Relaxed structures from a DFT study of the aqueous oxidation of the Si-Si bond of SiH2(OH)-Si(SiH3)2GeH3 (a cluster model of SiGe) by H2O2; 3 further explicit waters, multistep oxidation

They can include metastable forms and fragments. Learned potentials proposed many of the starting structures.

The reactants' complex (1 Ge, 20 H, 6 O and 4 Si atoms, singlet), relaxed in B3LYP-D4 in a continuum of water:
31
pbc="F F F"
O -0.493 1.794 0.996
Si -1.916 1.185 0.386
Si -1.605 -0.851 -0.738
Si -3.714 -1.79 -1.157
Si -0.53 -0.538 -2.798
Ge -0.369 -2.355 0.657
O 3.24 2.386 1.697
O 3.306 0.966 1.942
O 0.902 0.577 3.028
O 1.649 2.174 -0.542
O 2.969 -0.184 -0.585
H 0.262 1.962 0.366
H -2.795 0.986 1.566
H -2.559 2.175 -0.521
H -3.574 -3.077 -1.89
H -4.433 -2.054 0.118
H -4.546 -0.874 -1.982
H -0.402 -1.837 -3.511
H 0.827 0.038 -2.626
H -1.327 0.385 -3.651
H 1.045 -1.814 0.949
H -1.094 -2.541 2.006
H -0.229 -3.737 -0.016
H 2.705 2.441 0.864
H 2.432 0.78 2.399
H 0.337 0.989 2.331
H 0.686 -0.368 2.997
H 1.645 2.725 -1.339
H 2.05 1.303 -0.793
H 2.359 -0.932 -0.494
H 3.172 0.086 0.341

The products' complex (1 Ge, 20 H, 6 O and 4 Si atoms, singlet), relaxed in B3LYP-D4 in a continuum of water:
31
pbc="F F F"
O 1.465 0.391 -2.056
Si 0.964 -1.103 -1.616
Si -1.765 -0.523 -0.256
Si -2.351 -0.447 2.019
Si -3.17 -2.042 -1.373
Ge -2.025 1.655 -1.231
O -0.172 -1.035 -0.412
O 3.854 -0.432 1.191
O 2.972 1.682 -0.244
O 1.255 -0.644 2.08
O 0.969 2.072 1.628
H 2.036 0.911 -1.428
H 2.071 -1.914 -1.07
H 0.355 -1.707 -2.818
H -1.695 0.68 2.729
H -2.005 -1.72 2.705
H -3.825 -0.255 2.084
H -3.037 -3.409 -0.802
H -4.582 -1.599 -1.227
H -2.838 -2.105 -2.821
H -1.089 2.687 -0.566
H -1.709 1.626 -2.741
H -3.48 2.134 -1.046
H 2.947 -0.619 1.544
H 4.064 -1.19 0.625
H 3.661 2.3 -0.53
H 3.433 0.945 0.241
H 1.097 0.329 2.01
H 0.791 -0.998 1.3
H 1.666 2.084 0.932
H 0.142 2.246 1.151

An intermediate (1 Ge, 20 H, 6 O and 4 Si atoms, singlet), relaxed in B3LYP-D4 in a continuum of water:
31
pbc="F F F"
O 0.238 -2.797 -0.368
Si -1.023 -1.696 -0.787
Si -0.868 0.664 -0.999
Si -1.866 1.961 0.676
Si -1.942 1.227 -3.004
Ge 1.418 1.333 -1.299
O -1.104 -1.344 1.084
O -1.271 -2.562 1.879
O 2.44 -2.084 1.046
O 0.895 -0.523 2.353
O 1.67 1.971 2.393
H 0.527 -3.336 -1.119
H -2.409 -2.249 -0.742
H -0.78 -1.9 -2.295
H -1.213 1.788 1.999
H -3.298 1.58 0.827
H -1.825 3.413 0.344
H -1.908 2.696 -3.247
H -1.289 0.566 -4.167
H -3.373 0.812 -2.993
H 2.402 0.376 -0.594
H 1.797 1.366 -2.797
H 1.67 2.75 -0.73
H 0.025 -0.745 1.804
H -0.585 -3.142 1.49
H 3.034 -1.59 0.458
H 1.691 -2.383 0.466
H 1.62 -1.084 1.892
H 1.15 0.454 2.291
H 2.627 1.987 2.555
H 1.549 2.492 1.582

An intermediate (1 Ge, 20 H, 6 O and 4 Si atoms, singlet), relaxed in B3LYP-D4 in a continuum of water:
31
pbc="F F F"
O 1.839 -1.095 -1.827
Si -0.16 0.034 -1.702
Si -0.553 -0.925 0.416
Si 1.307 -1.577 1.688
Si -1.815 0.438 1.851
Ge -1.815 -2.928 0.032
O -1.484 1.189 -1.839
O -2.766 0.526 -1.697
O 3.347 0.634 -0.433
O 1.621 2.385 0.825
O -0.762 3.336 -0.248
H 1.925 -2.021 -1.552
H 0.832 1.107 -1.904
H -0.468 -0.869 -2.831
H 2.058 -0.409 2.216
H 0.818 -2.365 2.852
H 2.246 -2.434 0.918
H -0.991 1.556 2.382
H -2.265 -0.377 3.013
H -3.019 1.011 1.199
H -1.066 -3.86 -0.946
H -3.197 -2.613 -0.579
H -2.039 -3.704 1.349
H 1.348 2.016 1.678
H -3.087 0.506 -2.616
H 2.491 -0.569 -1.289
H 3.917 0.299 0.275
H -0.615 4.098 -0.828
H 2.717 1.254 0.015
H 0.784 2.711 0.414
H -1.15 2.644 -0.831
